Relaxed point defects in PbS (Cmcm)

Each is one defect in a periodic cell, named by the atoms that it adds and removes. Nearby atoms may have rearranged, and its site needn't be the most stable one. Unless it was free, the lattice is the bulk crystal's, which may come from another functional.

One interstitial Ge atom (GePb24S24, charge +2), relaxed in r2SCAN+rVV10:
49
Lattice="0 -11.7336 0 -6.1959 -5.8668 8.5164 -6.1959 -5.8668 -8.5164" pbc="T T T"
S -6.197 -13.198 -7.27
Ge -6.195 -15.322 -6.588
S -8.082 -15.7 -5.347
S -4.317 -15.65 -5.327
S -6.2 -9.91 -5.335
Pb -6.181 -7.224 -5.302
Pb -4.053 -12.925 -5.159
Pb -8.404 -12.967 -5.13
S -8.248 -19.128 -3.152
Pb -8.172 -10.065 -3.187
Pb -4.198 -10.062 -3.175
S -4.122 -7.395 -3.16
S -6.204 -13.28 -3.124
Pb -6.209 -15.967 -2.985
S -2.14 -9.982 -1.155
Pb -10.301 -18.998 -1.057
S -10.219 -9.93 -1.143
S -4.076 -4.109 -1.056
S -8.321 -15.809 -1.048
Pb -8.306 -13.105 -1.04
Pb -4.121 -13.137 -1.04
S -6.196 -9.925 -0.997
Pb -2.033 -7.312 -1.032
Pb -6.169 -7.234 -1.029
Pb -6.219 -16.055 1.046
S -2.024 -13.402 1.048
Pb -4.122 -10.141 1.048
S -8.285 -19.153 1.127
Pb -10.288 -16.016 1.113
S -6.186 -13.373 1.069
S -10.337 -13.347 1.089
Pb -8.267 -10.09 1.056
S -4.097 -7.468 1.124
Pb -2.121 -4.346 1.141
Pb -8.215 -13.162 3.147
S -8.292 -15.86 3.158
Pb -4.141 -13.199 3.154
S -6.184 -10.019 3.186
Pb -6.194 -7.342 3.164
S -4.104 -4.17 3.16
Pb -6.207 -16.094 5.135
S -8.277 -19.349 5.303
S -6.172 -13.455 5.272
Pb -8.323 -10.336 5.271
Pb -4.122 -10.308 5.269
S -4.154 -7.572 5.366
S -6.203 -10.68 7.205
Pb -6.301 -8.039 7.244
Pb -6.136 -17.064 8.433

One interstitial Ge atom (GePb24S24, charge +4), relaxed in r2SCAN+rVV10:
49
Lattice="0 -11.7336 0 -6.1959 -5.8668 8.5164 -6.1959 -5.8668 -8.5164" pbc="T T T"
Pb -6.776 -16.634 -7.529
S -6.036 -13.337 -7.397
S -4.224 -4.108 -5.533
S -8.306 -15.898 -5.36
Pb -8.269 -13.216 -5.326
S -6.235 -10.108 -5.266
Pb -6.174 -7.441 -5.293
Pb -4.17 -12.907 -4.823
Pb -8.243 -10.243 -3.252
S -8.265 -19.291 -3.237
Pb -6.267 -16.077 -3.161
S -6.272 -13.39 -3.122
Pb -4.162 -10.067 -3.125
S -4.162 -7.398 -3.072
Pb -10.373 -18.863 -1.542
S -8.296 -15.962 -1.13
S -6.231 -9.973 -1.093
S -2.122 -9.977 -1.094
Pb -6.236 -7.28 -1.077
Pb -2.066 -7.282 -1.064
Pb -8.336 -13.291 -1.037
Pb -4.167 -13.147 -0.991
S -4.171 -4.109 -1.048
S -10.421 -9.921 -0.819
Pb -10.368 -16.195 1.031
Pb -4.181 -10.101 1.049
Ge -10.453 -20.523 1.106
S -8.523 -19.371 1.1
Pb -6.175 -16.062 1.066
S -10.377 -13.497 1.075
S -6.268 -13.337 1.066
S -2.072 -13.327 1.076
Pb -7.837 -10.533 1.052
S -4.167 -7.438 1.076
Pb -2.155 -4.336 1.061
Pb -4.158 -13.161 3.121
S -4.165 -4.119 3.15
S -8.317 -15.94 3.23
Pb -8.355 -13.255 3.161
S -6.21 -10.003 3.187
Pb -6.215 -7.311 3.215
Pb -6.307 -16.06 5.236
Pb -4.147 -10.156 5.238
S -4.163 -7.492 5.238
S -6.287 -13.382 5.271
Pb -8.273 -10.196 5.342
S -8.255 -19.238 5.398
S -6.257 -10.111 7.374
Pb -6.116 -7.45 7.384

One interstitial Ge atom (GePb24S24), relaxed in r2SCAN+rVV10:
49
Lattice="0 -11.7336 0 -6.1959 -5.8668 8.5164 -6.1959 -5.8668 -8.5164" pbc="T T T"
S -5.986 -12.98 -7.12
Pb -6.265 -16.841 -6.768
S -6.362 -10.242 -5.39
S -8.302 -15.776 -5.323
Pb -8.183 -13.09 -5.269
S -4.134 -4.078 -5.281
Pb -4.059 -13.122 -5.212
Pb -6.075 -7.607 -5.075
S -8.253 -19.197 -3.182
Pb -4.198 -10.317 -3.153
Pb -8.337 -10.158 -3.203
S -4.096 -7.605 -3.166
Pb -6.222 -16.047 -3.105
S -6.244 -13.369 -3.139
Pb -1.969 -7.411 -1.27
Pb -10.069 -18.821 -1.155
S -2.314 -10.233 -1.219
S -8.285 -15.875 -1.072
S -6.246 -9.997 -1.071
S -4.169 -4.188 -1.123
S -10.365 -21.539 -0.985
Pb -8.262 -13.182 -1.031
Pb -4.059 -13.224 -1.024
Pb -6.066 -7.321 -0.997
Ge -0.044 -8.946 -0.007
Pb -10.401 -16.076 1.05
S -2.089 -13.48 1.04
Pb -4.14 -10.183 1.018
Pb -2.072 -4.442 0.992
S -8.248 -19.195 1.065
Pb -6.232 -16.084 1.065
S -10.333 -13.405 1.123
S -6.208 -13.401 1.072
Pb -8.308 -10.145 1.087
S -4.092 -7.51 1.066
Pb -8.228 -13.179 3.14
Pb -4.107 -13.171 3.1
S -8.255 -15.88 3.189
S -6.22 -9.981 3.179
Pb -6.133 -7.313 3.19
S -4.153 -4.131 3.171
Pb -6.243 -16.031 5.193
S -6.165 -13.347 5.195
Pb -8.268 -10.236 5.338
Pb -4.195 -10.128 5.285
S -8.171 -19.299 5.431
S -4.149 -7.461 5.362
S -6.193 -9.992 7.452
Pb -6.224 -7.278 7.45

One interstitial Ge atom (GePb24S24, charge +1, atomic moments summing to 0.6 μB), relaxed in r2SCAN+rVV10:
49
Lattice="0 -11.7336 0 -6.1959 -5.8668 8.5164 -6.1959 -5.8668 -8.5164" pbc="T T T"
S -6.09 -13.035 -7.324
Pb -6.222 -16.933 -6.633
S -6.272 -10.375 -5.367
S -8.307 -15.795 -5.313
Pb -8.23 -13.114 -5.278
Pb -4.137 -13.112 -5.271
S -4.113 -4.062 -5.285
Pb -6.122 -7.746 -5.056
S -8.251 -19.24 -3.183
Pb -8.309 -10.208 -3.176
S -4.107 -7.591 -3.157
Pb -6.204 -16.052 -3.086
S -6.22 -13.375 -3.142
Pb -4.12 -10.303 -3.142
Pb -10.125 -18.84 -1.169
S -2.165 -10.046 -1.154
Pb -2.122 -7.287 -1.228
S -8.274 -15.878 -1.082
S -6.221 -10.008 -1.077
S -10.369 -9.85 -1.052
S -4.147 -4.162 -1.101
Pb -8.254 -13.183 -1.027
Pb -4.092 -13.208 -1.011
Pb -6.154 -7.332 -0.986
Ge -0.031 -9.16 0.005
Pb -10.353 -16.064 1.022
Pb -2.052 -4.392 1.009
S -8.272 -19.207 1.055
Pb -6.205 -16.075 1.059
S -10.335 -13.387 1.124
S -6.201 -13.389 1.072
S -2.067 -13.436 1.071
Pb -8.289 -10.156 1.081
Pb -4.146 -10.166 1.058
S -4.105 -7.489 1.059
Pb -4.12 -13.158 3.14
S -8.272 -15.87 3.177
Pb -8.233 -13.174 3.158
S -6.214 -9.978 3.157
Pb -6.174 -7.3 3.184
S -4.127 -4.117 3.163
Pb -6.202 -16.023 5.142
S -6.178 -13.34 5.283
Pb -8.239 -10.162 5.32
Pb -4.181 -10.123 5.299
S -4.149 -7.452 5.335
S -8.215 -19.223 5.374
S -6.194 -9.948 7.436
Pb -6.215 -7.258 7.43

One interstitial Ge atom (GePb24S24, charge +3, atomic moments summing to 0.6 μB), loosely relaxed in r2SCAN+rVV10:
49
Lattice="0 -11.7336 0 -6.1959 -5.8668 8.5164 -6.1959 -5.8668 -8.5164" pbc="T T T"
Pb -6.758 -16.469 -7.502
S -6.238 -13.459 -7.418
S -4.174 -4.1 -5.544
S -8.33 -15.89 -5.324
Pb -8.287 -13.194 -5.321
S -6.237 -10.092 -5.295
Pb -6.176 -7.416 -5.321
Pb -4.153 -12.978 -4.867
Pb -8.279 -10.227 -3.25
S -8.271 -19.272 -3.217
Pb -6.238 -16.094 -3.181
Pb -4.181 -10.091 -3.151
S -6.241 -13.406 -3.133
S -4.17 -7.436 -3.124
Pb -10.362 -18.882 -1.517
S -8.284 -15.977 -1.122
Pb -8.357 -13.297 -1.077
S -6.217 -9.984 -1.092
S -2.144 -9.974 -1.097
S -4.171 -4.12 -1.057
Pb -4.183 -13.158 -0.993
Pb -6.242 -7.283 -1.039
Pb -2.078 -7.267 -1.039
S -10.384 -10.007 -0.909
Ge -10.397 -20.464 1.03
Pb -10.374 -16.204 1.046
Pb -4.187 -10.095 1.041
S -8.317 -19.367 1.107
Pb -6.201 -16.049 1.06
S -10.36 -13.511 1.064
S -6.254 -13.327 1.087
S -2.082 -13.317 1.09
Pb -7.82 -10.56 1.051
S -4.162 -7.435 1.089
Pb -2.141 -4.315 1.063
Pb -4.163 -13.142 3.121
S -8.317 -15.949 3.206
Pb -8.366 -13.258 3.196
S -6.21 -10.009 3.197
Pb -6.241 -7.313 3.183
S -4.165 -4.104 3.178
Pb -6.269 -16.066 5.256
S -6.27 -13.377 5.297
Pb -8.299 -10.202 5.346
Pb -4.188 -10.139 5.264
S -4.166 -7.483 5.314
S -8.276 -19.243 5.388
S -6.266 -10.096 7.396
Pb -6.137 -7.415 7.435
